Relaxed crystal structures

CoGeF6 (R-3), relaxed in r2SCAN+U:
{"group": "R-3", "cell": {"a": 4.99, "c": 13.223}, "sites": [["Co", "3a", 0, 0, 0], ["Ge", "3b", 0, 0, 0.5], ["F", "18f", 0.0256, 0.3861, 0.2452]]}

LiCoF4 (Cmmm), relaxed in r2SCAN+U:
{"group": "Cmmm", "cell": {"a": 6.308, "b": 6.556, "c": 3.041}, "sites": [["Li", "2a", 0, 0, 0], ["Co", "2c", 0.5, 0, 0.5], ["F", "4h", 0.2104, 0, 0.5], ["F", "4i", 0, 0.3065, 0]]}

LiGaF4 (Cmmm), relaxed in r2SCAN+U:
{"group": "Cmmm", "cell": {"a": 6.278, "b": 6.669, "c": 2.981}, "sites": [["Li", "2a", 0, 0, 0], ["Ga", "2c", 0.5, 0, 0.5], ["F", "4h", 0.2085, 0, 0.5], ["F", "4i", 0, 0.3126, 0]]}

GaF3 (R-3c), relaxed in r2SCAN+U:
{"group": "R-3c", "cell": {"a": 4.937, "c": 13.103}, "sites": [["Ga", "6b", 0, 0, 0], ["F", "18e", 0.6193, 0, 0.25]]}

LiCoF4 (Cmmm), relaxed in PBEsol:
{"group": "Cmmm", "cell": {"a": 6.196, "b": 6.988, "c": 2.84}, "sites": [["Li", "2a", 0, 0, 0], ["Co", "2c", 0.5, 0, 0.5], ["F", "4h", 0.2064, 0, 0.5], ["F", "4i", 0, 0.3282, 0]]}

LiCoF4 (Cmmm), no spin, relaxed in r2SCAN+U:
{"group": "Cmmm", "cell": {"a": 6.21, "b": 6.761, "c": 2.845}, "sites": [["Li", "2a", 0, 0, 0], ["Co", "2c", 0.5, 0, 0.5], ["F", "4h", 0.2078, 0, 0.5], ["F", "4i", 0, 0.3211, 0]]}

Li2CoF5 (C2/m), relaxed in r2SCAN+U:
{"group": "I2/m", "cell": {"a": 7.443, "b": 3.893, "c": 6.092, "beta": 87.49}, "sites": [["Co", "2a", 0, 0, 0], ["F", "2b", 0, 0.5, 0], ["F", "4i", 0.247, 0, 0.0906], ["F", "4i", 0.9381, 0, 0.2964], ["Li", "4i", 0.1824, 0, 0.4216]]}

Li2CoF5 (C2/m), relaxed in r2SCAN+U:
{"group": "C2/m", "cell": {"a": 10.019, "b": 2.949, "c": 7.291, "beta": 126.23}, "sites": [["Co", "2a", 0, 0, 0], ["F", "2c", 0, 0, 0.5], ["F", "4i", 0.0924, 0.5, 0.9316], ["F", "4i", 0.1718, 0, 0.3061], ["Li", "4i", 0.091, 0.5, 0.4406]]}

Li2CoF4 (C2/m), relaxed in r2SCAN+U:
{"group": "I2/m", "cell": {"a": 4.866, "b": 3.114, "c": 9.726, "beta": 95.76}, "sites": [["Co", "2a", 0, 0, 0], ["Li", "4i", 0.9574, 0, 0.3095], ["F", "4i", 0.3224, 0, 0.3833], ["F", "4i", 0.2874, 0, 0.8644]]}

Li2CoF4 (C2/m), relaxed in PBE+U:
{"group": "I2/m", "cell": {"a": 5.014, "b": 3.234, "c": 10.564, "beta": 101.36}, "sites": [["Co", "2a", 0, 0, 0], ["Li", "4i", 0.8871, 0, 0.3456], ["F", "4i", 0.2454, 0, 0.4328], ["F", "4i", 0.1893, 0, 0.8444]]}
